Relaxed crystal structures

SmPdCu4 (R3m), relaxed in r2SCAN:
{"group": "R3m", "cell": {"a": 4.936, "c": 13.002}, "sites": [["Sm", "3a", 0, 0, 0], ["Pd", "3a", 0, 0, 0.3708], ["Cu", "3a", 0, 0, 0.7712], ["Cu", "9b", 0.1674, 0.8326, 0.2013]]}

HoPdCu4 (F-43m), relaxed in r2SCAN:
{"group": "F-43m", "cell": {"a": 6.978}, "sites": [["Ho", "4a", 0, 0, 0], ["Pd", "4c", 0.25, 0.25, 0.25], ["Cu", "16e", 0.6241, 0.6241, 0.6241]]}

LaPdCu4 (Cmmm), relaxed in r2SCAN:
{"group": "Cmmm", "cell": {"a": 4.969, "b": 9.412, "c": 4.088}, "sites": [["La", "2a", 0, 0, 0], ["Pd", "2c", 0.5, 0, 0.5], ["Cu", "4i", 0, 0.317, 0], ["Cu", "4f", 0.25, 0.25, 0.5]]}

LaPdCu4 (F-43m), relaxed in r2SCAN:
{"group": "F-43m", "cell": {"a": 7.169}, "sites": [["La", "4a", 0, 0, 0], ["Pd", "4c", 0.25, 0.25, 0.25], ["Cu", "16e", 0.6231, 0.6231, 0.6231]]}

YPdCu4 (P-6m2), relaxed in r2SCAN:
{"group": "P-6m2", "cell": {"a": 5.015, "c": 4.18}, "sites": [["Y", "1a", 0, 0, 0], ["Pd", "1c", "1/3", "2/3", 0], ["Cu", "1e", "2/3", "1/3", 0], ["Cu", "3k", 0.5032, 0.4968, 0.5]]}

SmPtCu4 (F-43m), relaxed in r2SCAN:
{"group": "F-43m", "cell": {"a": 7.047}, "sites": [["Sm", "4a", 0, 0, 0], ["Pt", "4c", 0.25, 0.25, 0.25], ["Cu", "16e", 0.6238, 0.6238, 0.6238]]}

PrPdCu4 (F-43m), relaxed in r2SCAN:
{"group": "F-43m", "cell": {"a": 7.129}, "sites": [["Pr", "4a", 0, 0, 0], ["Pd", "4c", 0.25, 0.25, 0.25], ["Cu", "16e", 0.6233, 0.6233, 0.6233]]}

AcPdCu4 (Cmmm), relaxed in r2SCAN:
{"group": "Cmmm", "cell": {"a": 5.083, "b": 9.613, "c": 4.074}, "sites": [["Ac", "2a", 0, 0, 0], ["Pd", "2c", 0.5, 0, 0.5], ["Cu", "4i", 0, 0.3165, 0], ["Cu", "4f", 0.25, 0.25, 0.5]]}

HoPdCu4 (Cmmm), relaxed in r2SCAN:
{"group": "Cmmm", "cell": {"a": 4.839, "b": 9.13, "c": 4.048}, "sites": [["Ho", "2a", 0, 0, 0], ["Pd", "2c", 0.5, 0, 0.5], ["Cu", "4i", 0, 0.3191, 0], ["Cu", "4f", 0.25, 0.25, 0.5]]}

PrPdCu4 (F-43m), relaxed in BEEF-vdW:
{"group": "F-43m", "cell": {"a": 7.278}, "sites": [["Pr", "4a", 0, 0, 0], ["Pd", "4c", 0.25, 0.25, 0.25], ["Cu", "16e", 0.6235, 0.6235, 0.6235]]}

SmPdCu4 (R3m), relaxed in BEEF-vdW:
{"group": "R3m", "cell": {"a": 5.057, "c": 13.123}, "sites": [["Sm", "3a", 0, 0, 0], ["Pd", "3a", 0, 0, 0.3719], ["Cu", "3a", 0, 0, 0.7641], ["Cu", "9b", 0.1675, 0.8325, 0.2032]]}
